Relaxed structures from a DFT study of the Σ9 (114)[1-10] symmetric tilt grain boundary in diamond-cubic C

They can include metastable forms and reference structures, such as a clean host or a free molecule. Learned potentials proposed many of the starting structures, and made any amorphous part.

One form of the boundary (C192), relaxed in r2SCAN:
192
Lattice="5.0347 0 0 2.5173 10.6801 0 0 0 20.7369" pbc="T T T"
C 2.509 3.158 0.214
C 5.028 3.151 0.162
C 6.293 5.847 0.258
C 3.761 5.862 0.307
C 2.506 1.677 0.621
C 5.026 1.67 0.576
C 3.759 9.705 0.652
C 6.291 9.713 0.683
C 2.508 5.547 1.112
C 5.029 5.562 1.079
C 3.761 8.23 1.116
C 6.293 8.23 1.119
C 1.239 1.387 1.437
C 5.025 4.041 1.393
C 3.773 1.378 1.462
C 2.511 4.072 1.501
C 3.761 10.583 1.893
C 2.511 7.92 1.979
C 5.027 7.949 1.953
C 6.289 10.613 1.976
C 3.818 3.74 2.283
C 1.201 3.774 2.263
C 5.032 6.464 2.33
C 2.506 6.381 2.38
C 1.23 2.335 2.653
C 3.778 2.252 2.711
C 2.546 10.31 2.816
C 4.989 10.322 2.804
C 3.805 6.092 3.183
C 6.25 6.098 3.186
C 2.518 8.837 3.26
C 5.024 8.85 3.254
C 2.456 2.043 3.508
C 5.07 2.003 3.549
C 4.179 4.611 3.497
C 5.879 4.624 3.505
C 0.399 0.587 4.002
C 2.105 0.614 3.97
C 3.775 8.502 4.076
C 6.287 8.506 4.073
C 3.779 6.993 4.387
C 6.283 6.989 4.388
C 2.503 2.971 4.738
C 5.042 2.884 4.825
C 3.808 3.818 4.761
C 1.221 3.863 4.799
C 2.516 6.839 5.229
C 5.032 6.842 5.24
C 2.483 0.466 5.452
C 5.074 0.438 5.56
C 3.783 8.92 5.627
C 6.287 8.925 5.612
C 5.043 1.936 6.037
C 2.515 1.98 5.982
C 3.78 4.666 5.995
C 6.261 10.406 6.006
C 1.255 4.738 6.095
C 2.553 5.603 6.131
C 4.999 5.605 6.141
C 2.519 8.177 6.107
C 5.034 8.162 6.106
C 3.814 10.387 6.109
C 3.768 2.226 6.846
C 1.276 2.247 6.854
C 1.264 3.725 7.307
C 3.778 3.693 7.282
C 2.934 6.246 7.445
C 4.623 6.241 7.446
C 2.559 7.723 7.595
C 5.004 7.71 7.589
C 4.194 10.561 7.621
C 5.895 10.557 7.596
C 1.318 1.322 8.081
C 3.735 1.31 8.078
C 5.029 3.949 8.146
C 2.532 3.959 8.152
C 6.29 8.049 8.391
C 3.795 8.15 8.429
C 2.57 5.401 8.612
C 4.992 5.394 8.609
C 3.826 9.615 8.827
C 6.269 9.579 8.793
C 5.045 1.548 8.904
C 2.525 1.63 8.968
C 5.039 3.035 9.37
C 2.527 3.069 9.402
C 6.295 5.73 9.358
C 3.787 5.692 9.474
C 2.527 9.902 9.645
C 3.79 7.229 9.744
C 6.294 7.219 9.713
C 5.049 9.874 9.731
C 2.528 0.686 10.192
C 5.043 0.673 10.159
C 1.258 3.347 10.222
C 3.791 3.343 10.233
C 2.524 7.529 10.531
C 1.259 4.833 10.626
C 5.043 7.522 10.582
C 3.791 4.818 10.676
C 2.526 9.01 10.944
C 3.793 0.975 11.021
C 5.046 9.003 10.989
C 1.261 0.967 11.051
C 2.523 5.119 11.448
C 3.791 2.45 11.485
C 1.259 2.45 11.487
C 5.044 5.134 11.48
C 2.527 6.639 11.761
C 3.779 9.302 11.831
C 6.313 9.293 11.805
C 5.041 6.608 11.87
C 1.263 0.067 12.344
C 3.791 0.097 12.261
C 2.525 2.731 12.321
C 5.041 2.761 12.348
C 6.351 6.906 12.631
C 2.52 4.216 12.698
C 5.046 4.3 12.748
C 3.734 6.94 12.651
C 6.322 8.345 13.021
C 3.774 8.429 13.08
C 2.563 0.358 13.172
C 5.006 0.37 13.184
C 2.528 1.83 13.623
C 5.034 1.843 13.628
C 1.302 4.583 13.554
C 3.747 4.588 13.551
C 1.673 6.056 13.873
C 3.373 6.07 13.865
C 5.096 8.637 13.876
C 2.482 8.677 13.917
C 5.447 10.067 14.338
C 1.265 2.174 14.442
C 3.777 2.178 14.444
C 7.153 10.093 14.37
C 1.269 3.691 14.757
C 3.773 3.687 14.755
C 3.744 6.862 15.13
C 5.049 7.71 15.106
C 6.331 6.817 15.168
C 2.51 7.797 15.193
C 2.519 3.839 15.609
C 5.036 3.841 15.597
C 5.069 10.214 15.82
C 2.478 10.242 15.929
C 1.265 1.755 15.98
C 3.769 1.76 15.996
C 1.291 0.274 16.375
C 3.771 6.014 16.364
C 2.509 8.744 16.406
C 5.037 8.7 16.35
C 3.738 0.293 16.478
C 2.518 2.518 16.475
C 5.033 2.503 16.476
C 2.553 5.075 16.509
C 4.999 5.077 16.5
C 6.297 5.942 16.464
C 6.276 8.433 17.222
C 3.784 8.454 17.215
C 3.774 6.987 17.65
C 6.288 6.955 17.676
C 2.929 4.439 17.814
C 4.618 4.434 17.813
C 1.657 0.123 17.964
C 3.358 0.119 17.99
C 2.548 2.97 17.958
C 4.993 2.957 17.964
C 3.817 9.37 18.446
C 6.234 9.358 18.449
C 2.523 6.731 18.514
C 5.02 6.721 18.521
C 3.757 2.53 18.797
C 1.262 2.632 18.759
C 2.56 5.286 18.978
C 4.982 5.279 18.981
C 1.283 1.101 19.161
C 3.726 1.065 19.195
C 2.507 9.132 19.272
C 5.027 9.051 19.336
C 1.257 4.95 19.727
C 2.513 7.645 19.738
C 3.765 4.988 19.842
C 5.025 7.612 19.77
C 5.025 0.778 20.013
C 2.503 0.806 20.099
C 1.258 3.461 20.081
C 3.762 3.451 20.113
C 2.509 10.007 20.527
C 3.761 7.337 20.601
C 6.294 7.333 20.591
C 5.024 9.994 20.56

The cleaved cell (C192, net moment 4 μB), relaxed in r2SCAN:
192
Lattice="5.0347 0 0 2.5173 10.6801 0 0 0 33.7369" pbc="T T F"
C 1.766 2.291 6.871
C 3.28 2.28 6.871
C 1.32 3.539 7.203
C 3.729 3.523 7.207
C 4.54 6.428 7.261
C 3.012 6.475 7.277
C 2.581 7.725 7.615
C 4.991 7.671 7.61
C 5.734 10.525 7.673
C 4.349 10.555 7.683
C 2.527 4.096 7.836
C 3.722 1.245 7.863
C 1.329 1.263 7.861
C 5.037 3.885 7.864
C 5.014 5.385 8.269
C 2.539 5.473 8.3
C 6.289 8.055 8.275
C 3.802 8.249 8.259
C 5.044 1.525 8.663
C 3.835 9.629 8.749
C 6.246 9.552 8.722
C 2.525 1.632 8.863
C 6.284 5.736 9.105
C 5.041 3.014 9.163
C 2.525 3.071 9.248
C 3.792 5.713 9.202
C 2.519 9.9 9.521
C 3.798 7.214 9.604
C 6.288 7.199 9.574
C 5.046 9.849 9.677
C 5.039 0.673 9.985
C 1.251 3.344 10.03
C 3.796 3.344 10.034
C 2.527 0.683 10.078
C 1.252 4.832 10.403
C 3.793 4.823 10.441
C 2.525 7.51 10.378
C 5.042 7.505 10.442
C 2.525 8.998 10.807
C 1.252 0.97 10.898
C 3.799 0.982 10.868
C 5.042 8.983 10.889
C 2.522 5.119 11.235
C 1.253 2.451 11.317
C 3.795 2.454 11.313
C 5.041 5.136 11.273
C 2.527 6.624 11.597
C 5.04 6.594 11.71
C 3.772 9.289 11.701
C 6.316 9.28 11.674
C 3.796 0.095 12.111
C 2.524 2.733 12.144
C 1.256 0.062 12.195
C 5.04 2.764 12.175
C 2.52 4.216 12.506
C 3.732 6.926 12.492
C 6.351 6.892 12.471
C 5.043 4.298 12.558
C 6.324 8.332 12.874
C 3.768 8.416 12.935
C 2.562 0.357 13.014
C 5.006 0.367 13.033
C 1.301 4.58 13.37
C 3.745 4.585 13.369
C 2.527 1.831 13.455
C 5.033 1.843 13.464
C 1.672 6.046 13.708
C 3.371 6.06 13.701
C 5.094 8.626 13.723
C 2.48 8.664 13.769
C 5.446 10.06 14.18
C 7.151 10.086 14.215
C 1.263 2.175 14.274
C 3.775 2.179 14.277
C 1.267 3.691 14.582
C 3.771 3.686 14.581
C 5.048 7.7 14.948
C 6.329 6.807 15.007
C 3.743 6.852 14.969
C 2.508 7.786 15.037
C 2.518 3.839 15.439
C 5.034 3.842 15.427
C 5.067 10.209 15.659
C 1.264 1.754 15.813
C 3.767 1.758 15.829
C 2.476 10.236 15.769
C 1.29 0.271 16.211
C 3.77 6.007 16.202
C 2.507 8.737 16.245
C 5.035 8.693 16.188
C 3.736 0.29 16.315
C 2.516 2.517 16.308
C 5.031 2.502 16.309
C 2.551 5.07 16.348
C 4.997 5.072 16.338
C 6.295 5.934 16.301
C 3.783 8.447 17.051
C 6.274 8.426 17.058
C 6.286 6.947 17.509
C 3.772 6.979 17.484
C 2.927 4.435 17.656
C 4.617 4.43 17.655
C 1.655 0.121 17.799
C 3.356 0.117 17.825
C 2.546 2.968 17.795
C 4.991 2.955 17.801
C 2.521 6.723 18.346
C 3.816 9.365 18.278
C 6.233 9.353 18.28
C 5.018 6.713 18.353
C 3.756 2.528 18.635
C 1.26 2.631 18.599
C 2.557 5.283 18.823
C 4.981 5.276 18.826
C 1.281 1.101 18.997
C 3.725 1.064 19.03
C 2.505 9.127 19.1
C 5.026 9.044 19.164
C 1.255 4.947 19.578
C 2.511 7.634 19.563
C 5.023 7.601 19.594
C 3.763 4.985 19.692
C 5.024 0.778 19.847
C 2.503 0.806 19.933
C 1.255 3.461 19.927
C 3.76 3.451 19.957
C 3.759 7.325 20.422
C 6.292 7.321 20.412
C 2.508 10.003 20.35
C 5.025 9.99 20.383
C 5.024 3.152 20.746
C 2.508 3.16 20.795
C 6.291 5.845 20.855
C 3.758 5.86 20.902
C 2.507 1.681 21.196
C 5.025 1.674 21.152
C 3.76 9.701 21.205
C 6.291 9.708 21.237
C 2.506 5.545 21.722
C 5.024 5.558 21.687
C 3.759 8.215 21.654
C 6.291 8.212 21.656
C 1.242 1.391 22.007
C 3.774 1.38 22.037
C 5.019 4.038 21.988
C 2.508 4.07 22.095
C 3.765 10.586 22.439
C 2.508 7.903 22.502
C 5.024 7.93 22.476
C 6.292 10.614 22.527
C 3.81 3.735 22.887
C 1.2 3.775 22.852
C 2.501 6.388 23.009
C 5.024 6.467 22.957
C 1.235 2.332 23.243
C 3.781 2.247 23.307
C 2.55 10.309 23.349
C 4.995 10.318 23.341
C 5.024 8.845 23.747
C 6.242 6.12 23.843
C 2.516 8.836 23.753
C 3.798 6.102 23.853
C 2.467 2.026 24.102
C 5.073 1.995 24.135
C 4.176 4.582 24.122
C 5.87 4.618 24.093
C 3.773 8.458 24.45
C 0.427 0.562 24.54
C 2.1 0.577 24.527
C 6.286 8.48 24.46
C 3.779 7.118 25.075
C 6.282 7.122 25.067
C 2.464 2.942 25.38
C 1.221 3.85 25.373
C 5.091 2.872 25.471
C 3.811 3.731 25.488
C 2.512 7.021 25.978
C 5.04 7.029 25.995
C 2.46 0.429 26.137
C 0.102 0.416 26.155
C 0.595 1.838 26.405
C 1.968 1.864 26.373
C 1.254 4.939 26.387
C 3.779 4.92 26.407
C 2.519 5.591 26.489
C 5.031 5.606 26.521
C 6.311 10.502 26.512
C 3.798 10.343 26.641
C 6.305 9.092 26.732
C 2.512 8.321 26.789
C 5.059 8.324 26.795
C 3.789 8.993 26.866

The cleaved cell (C192), relaxed in r2SCAN:
192
Lattice="5.0347 0 0 2.5173 10.6801 0 0 0 33.7369" pbc="T T F"
C 6.264 7.027 6.396
C 2.385 6.168 6.51
C 3.584 6.956 6.508
C 6.728 8.332 6.512
C 3.143 8.284 6.635
C 4.951 6.83 7.152
C 2.285 5.027 7.397
C 2.507 0.581 7.669
C 3.765 9.031 7.768
C 6.262 8.996 7.769
C 5.02 0.496 7.887
C 2.503 1.857 8.099
C 1.131 4.691 8.057
C 4.938 5.587 8.062
C 5.005 8.199 8.14
C 3.814 10.485 8.084
C 6.232 10.47 8.084
C 5.02 1.799 8.202
C 3.507 4.974 8.292
C 2.526 8.476 8.341
C 1.256 2.28 8.812
C 3.747 2.31 8.779
C 1.223 3.737 9.269
C 3.717 3.75 9.286
C 3.15 6.124 9.379
C 4.719 6.236 9.458
C 2.603 7.635 9.545
C 5.039 7.696 9.605
C 4.205 10.584 9.68
C 5.872 10.584 9.673
C 1.315 1.321 10.126
C 3.72 1.323 10.128
C 5.013 3.954 10.139
C 2.501 3.945 10.169
C 6.319 8.011 10.39
C 3.82 8.1 10.437
C 2.61 5.383 10.598
C 5.046 5.386 10.621
C 3.824 9.59 10.841
C 6.288 9.567 10.815
C 5.04 1.556 10.925
C 2.518 1.638 11
C 5.033 3.038 11.376
C 2.514 3.069 11.422
C 6.336 5.722 11.36
C 3.82 5.677 11.477
C 6.317 7.203 11.72
C 2.535 9.889 11.663
C 5.055 9.851 11.75
C 3.807 7.208 11.752
C 2.53 0.674 12.215
C 5.048 0.665 12.177
C 1.256 3.345 12.238
C 3.792 3.341 12.243
C 2.541 7.517 12.54
C 1.281 4.827 12.637
C 5.06 7.507 12.59
C 3.809 4.81 12.685
C 3.798 0.964 13.038
C 2.538 8.998 12.959
C 5.056 8.987 13.005
C 1.265 0.957 13.07
C 1.262 2.443 13.502
C 3.796 2.442 13.497
C 2.54 5.11 13.46
C 5.061 5.126 13.491
C 2.541 6.629 13.773
C 3.789 9.29 13.846
C 6.323 9.281 13.82
C 5.056 6.598 13.88
C 3.799 0.087 14.277
C 2.532 2.724 14.335
C 1.27 0.057 14.361
C 5.048 2.752 14.363
C 6.364 6.896 14.642
C 2.534 4.208 14.711
C 3.747 6.93 14.663
C 5.059 4.291 14.761
C 6.333 8.334 15.034
C 3.785 8.417 15.093
C 2.572 0.349 15.187
C 5.015 0.36 15.2
C 2.537 1.822 15.638
C 5.043 1.835 15.645
C 1.314 4.574 15.568
C 3.76 4.579 15.565
C 1.684 6.046 15.884
C 3.386 6.059 15.877
C 5.106 8.626 15.888
C 2.493 8.665 15.929
C 5.457 10.055 16.35
C 7.162 10.082 16.383
C 1.274 2.167 16.458
C 3.786 2.172 16.461
C 1.28 3.685 16.774
C 3.783 3.68 16.772
C 3.755 6.85 17.143
C 5.06 7.698 17.117
C 6.342 6.806 17.179
C 2.521 7.785 17.204
C 2.531 3.832 17.628
C 5.047 3.834 17.616
C 5.078 10.203 17.829
C 2.487 10.232 17.938
C 1.275 1.748 17.996
C 3.778 1.753 18.012
C 1.301 0.264 18.384
C 3.782 6.005 18.381
C 2.52 8.732 18.414
C 5.047 8.688 18.358
C 3.747 0.283 18.486
C 2.527 2.512 18.495
C 5.044 2.497 18.494
C 2.564 5.067 18.531
C 5.009 5.069 18.52
C 6.308 5.931 18.476
C 3.795 8.442 19.223
C 6.287 8.42 19.226
C 6.299 6.941 19.683
C 3.785 6.975 19.666
C 2.937 4.436 19.843
C 4.631 4.43 19.84
C 1.665 0.115 19.969
C 3.367 0.11 19.991
C 2.558 2.97 19.982
C 5.004 2.955 19.983
C 6.245 9.345 20.446
C 2.526 6.719 20.527
C 5.038 6.708 20.533
C 3.827 9.358 20.45
C 3.772 2.526 20.811
C 1.268 2.63 20.785
C 2.568 5.282 21.014
C 4.996 5.274 21.014
C 1.291 1.098 21.166
C 3.737 1.061 21.192
C 5.045 9.036 21.333
C 2.511 9.121 21.269
C 2.516 7.628 21.742
C 1.265 4.947 21.778
C 5.045 7.595 21.773
C 3.779 4.984 21.88
C 5.027 0.776 22.007
C 2.518 0.798 22.091
C 1.263 3.462 22.13
C 3.778 3.454 22.137
C 2.513 10.003 22.51
C 5.043 9.984 22.543
C 3.773 7.314 22.572
C 6.306 7.324 22.628
C 2.543 3.148 22.959
C 5.014 3.156 22.953
C 6.304 5.842 23.069
C 3.774 5.859 23.096
C 2.524 1.666 23.348
C 5.016 1.668 23.317
C 3.769 9.7 23.332
C 6.304 9.701 23.426
C 3.772 8.195 23.758
C 2.53 5.544 23.92
C 5.03 5.576 23.91
C 6.31 8.252 23.897
C 1.242 1.384 24.123
C 3.771 1.325 24.217
C 2.542 4.054 24.285
C 5.023 4.074 24.293
C 3.769 10.631 24.519
C 2.567 7.92 24.714
C 5.004 7.982 24.668
C 6.296 10.552 24.741
C 1.267 3.674 24.881
C 3.777 3.638 25.15
C 2.524 6.429 25.236
C 5.048 6.582 25.159
C 1.241 2.312 25.344
C 3.761 2.158 25.469
C 2.609 10.306 25.524
C 4.944 10.328 25.523
C 4.487 8.92 25.745
C 3.087 8.896 25.756
C 3.837 6.23 25.929
C 6.251 6.174 25.966
C 2.43 2.043 26.294
C 5.064 1.99 26.305
C 0.559 0.605 26.592
C 1.944 0.631 26.599
C 3.752 3.985 26.814
C 5.749 5.327 26.932
C 4.263 5.367 26.864
C 2.418 3.357 27.132
C 5.002 3.18 27.21
C 1.139 3.964 27.341
